Relaxed structures: R-3m NaLuS2(0001) on P63/mmc WSe2(0001)

6 cells of NaLuS2(0001) on 8 of WSe2(0001), with [1-100] along [11-20]; the film is strained by −1.4% and −1.4% in the plane and +1.1% along its normal. The learned potential PET-MAD placed the film on the substrate, for up to three pairs of terminations. DFT then relaxed up to 6 Å on each side of the interface, with the rest of the substrate held and the rest of the film rigid, and the same atoms of each slab alone.

The interface (18 Lu, 18 Na, 36 S, 64 Se and 32 W atoms), relaxed in r2SCAN+rVV10:
168
Lattice="6.5986 0 0 0 11.4292 0 0 0 60.48" pbc="T T F"
Se 1.656 0.946 7.826
Se 4.955 0.946 7.826
Se 0.006 3.803 7.826
Se 3.306 3.803 7.826
Se 1.656 6.66 7.826
Se 4.955 6.66 7.826
Se 0.006 9.518 7.826
Se 3.306 9.518 7.826
W 0.004 1.898 9.49
W 3.303 1.898 9.49
W 1.653 4.755 9.49
W 4.953 4.755 9.49
W 0.004 7.613 9.49
W 3.303 7.613 9.49
W 1.653 10.47 9.49
W 4.953 10.47 9.49
Se 1.653 0.945 11.15
Se 4.953 0.945 11.15
Se 0.004 3.803 11.15
Se 3.303 3.803 11.15
Se 1.653 6.66 11.15
Se 4.953 6.66 11.15
Se 0.004 9.517 11.15
Se 3.303 9.517 11.15
Se 0 1.905 14.466
Se 3.299 1.905 14.466
Se 1.65 4.762 14.466
Se 4.949 4.762 14.466
Se 0 7.619 14.466
Se 3.299 7.619 14.466
Se 1.65 10.477 14.466
Se 4.949 10.477 14.466
W 1.65 0.952 16.132
W 4.949 0.952 16.132
W 0 3.81 16.132
W 3.299 3.81 16.132
W 1.65 6.667 16.132
W 4.949 6.667 16.132
W 0 9.524 16.132
W 3.299 9.524 16.132
Se 0 1.905 17.799
Se 3.299 1.905 17.799
Se 1.65 4.762 17.799
Se 4.949 4.762 17.799
Se 0 7.619 17.799
Se 3.299 7.619 17.799
Se 1.65 10.477 17.799
Se 4.949 10.477 17.799
Se 1.65 0.952 21.008
Se 4.949 0.952 21.008
Se 0 3.81 21.008
Se 3.299 3.81 21.008
Se 1.65 6.667 21.008
Se 4.949 6.667 21.008
Se 0 9.524 21.008
Se 3.299 9.524 21.008
W 0 1.905 22.674
W 3.299 1.905 22.674
W 1.65 4.762 22.674
W 4.949 4.762 22.674
W 0 7.619 22.674
W 3.299 7.619 22.674
W 1.65 10.477 22.674
W 4.949 10.477 22.674
Se 1.65 0.952 24.34
Se 4.949 0.952 24.34
Se 0 3.81 24.34
Se 3.299 3.81 24.34
Se 1.65 6.667 24.34
Se 4.949 6.667 24.34
Se 0 9.524 24.34
Se 3.299 9.524 24.34
Se 3.244 1.922 27.613
Se 6.555 1.927 27.606
Se 1.599 4.78 27.614
Se 4.902 4.777 27.625
Se 3.249 7.629 27.623
Se 6.554 7.626 27.615
Se 1.602 10.489 27.603
Se 4.907 10.487 27.614
W 1.589 0.957 29.279
W 4.91 0.979 29.268
W 3.239 3.83 29.282
W 6.561 3.821 29.288
W 1.594 6.673 29.292
W 4.907 6.688 29.288
W 3.241 9.544 29.276
W 6.567 9.528 29.279
Se 3.242 1.91 30.926
Se 4.901 4.769 30.943
Se 3.244 7.642 30.948
Se 4.913 10.498 30.911
Se 6.551 1.917 30.958
Se 1.599 4.774 30.972
Se 6.556 7.636 30.967
Se 1.6 10.492 30.959
Na 4.278 2.525 33.623
Na 4.257 6.323 33.594
Na 4.202 10.114 33.664
S 5.372 0.603 35.047
S 2.05 2.512 35.049
S 5.383 4.423 35.05
S 2.05 6.323 35.051
S 5.372 8.223 35.051
S 2.029 10.127 35.075
Lu 6.484 2.511 36.538
Lu 3.141 4.417 36.544
Lu 6.484 6.321 36.541
Lu 3.135 0.61 36.551
Lu 3.136 8.221 36.556
Lu 6.472 10.13 36.551
S 4.27 2.513 38.037
S 0.955 4.415 38.05
S 4.269 6.319 38.041
S 4.262 10.131 38.045
S 0.949 0.609 38.054
S 0.949 8.224 38.057
Na 5.358 0.606 39.855
Na 2.058 2.511 39.855
Na 5.358 4.416 39.855
Na 2.058 6.321 39.855
Na 5.358 8.226 39.855
Na 2.058 10.131 39.855
S 3.158 0.606 41.659
S 6.458 2.511 41.659
S 3.158 4.416 41.659
S 6.458 6.321 41.659
S 3.158 8.226 41.659
S 6.458 10.131 41.659
Lu 0.959 0.606 43.16
Lu 4.259 2.511 43.16
Lu 0.959 4.416 43.16
Lu 4.259 6.321 43.16
Lu 0.959 8.226 43.16
Lu 4.259 10.13 43.16
S 5.358 0.606 44.661
S 2.058 2.51 44.661
S 5.358 4.415 44.661
S 2.058 6.32 44.661
S 5.358 8.225 44.661
S 2.058 10.13 44.661
Na 3.158 0.606 46.464
Na 6.457 2.511 46.464
Na 3.158 4.416 46.464
Na 6.457 6.321 46.464
Na 3.158 8.226 46.464
Na 6.457 10.131 46.464
S 0.97 0.606 48.245
S 0.97 4.415 48.245
S 0.97 8.225 48.245
S 4.246 2.511 48.254
S 4.246 6.321 48.254
S 4.246 10.131 48.254
Lu 5.376 0.605 49.746
Lu 5.376 4.414 49.746
Lu 5.376 8.224 49.746
Lu 2.039 2.508 49.767
Lu 2.039 6.317 49.767
Lu 2.039 10.127 49.767
S 3.151 0.605 51.286
S 6.465 2.511 51.252
S 3.151 4.415 51.286
S 6.465 6.32 51.252
S 3.151 8.225 51.286
S 6.465 10.13 51.252
Na 4.284 2.509 52.68
Na 4.284 6.319 52.68
Na 4.284 10.129 52.68

The strained slab of R-3m NaLuS2(0001) alone (18 Lu, 18 Na and 36 S atoms), relaxed in r2SCAN+rVV10:
72
Lattice="6.5986 0 0 0 11.4292 0 0 0 33.6" pbc="T T F"
Na 4.234 2.514 7.272
Na 4.234 6.324 7.272
Na 4.234 10.134 7.272
S 5.37 0.61 8.676
S 2.047 2.514 8.707
S 5.37 4.419 8.676
S 2.047 6.324 8.707
S 5.37 8.229 8.676
S 2.047 10.134 8.707
Lu 3.136 0.609 10.198
Lu 6.479 2.514 10.181
Lu 3.136 4.419 10.198
Lu 6.479 6.324 10.182
Lu 3.136 8.229 10.198
Lu 6.479 10.133 10.182
S 0.946 0.609 11.689
S 4.271 2.514 11.681
S 0.946 4.419 11.689
S 4.271 6.324 11.681
S 0.946 8.229 11.689
S 4.271 10.134 11.681
Na 5.358 0.608 13.492
Na 2.059 2.513 13.492
Na 5.358 4.418 13.492
Na 2.059 6.323 13.492
Na 5.358 8.228 13.492
Na 2.059 10.133 13.492
S 3.159 0.609 15.296
S 6.458 2.513 15.296
S 3.159 4.418 15.296
S 6.458 6.323 15.296
S 3.159 8.228 15.296
S 6.458 10.133 15.296
Lu 0.96 0.608 16.797
Lu 4.259 2.513 16.797
Lu 0.96 4.418 16.797
Lu 4.259 6.323 16.797
Lu 0.96 8.228 16.797
Lu 4.259 10.133 16.797
S 5.358 0.608 18.298
S 2.059 2.513 18.298
S 5.358 4.418 18.298
S 2.059 6.322 18.298
S 5.358 8.227 18.298
S 2.059 10.132 18.298
Na 3.159 0.608 20.101
Na 6.458 2.513 20.101
Na 3.159 4.418 20.101
Na 6.458 6.323 20.101
Na 3.159 8.228 20.101
Na 6.458 10.133 20.101
S 0.971 0.608 21.882
S 4.247 2.513 21.891
S 0.971 4.418 21.882
S 4.247 6.323 21.891
S 0.971 8.227 21.882
S 4.247 10.133 21.891
Lu 5.377 0.607 23.383
Lu 2.04 2.51 23.404
Lu 5.377 4.416 23.383
Lu 2.04 6.319 23.404
Lu 5.377 8.226 23.383
Lu 2.04 10.129 23.404
S 3.151 0.607 24.923
S 6.466 2.513 24.889
S 3.151 4.417 24.923
S 6.466 6.322 24.889
S 3.151 8.227 24.923
S 6.466 10.132 24.889
Na 4.285 2.511 26.317
Na 4.285 6.321 26.317
Na 4.285 10.131 26.317
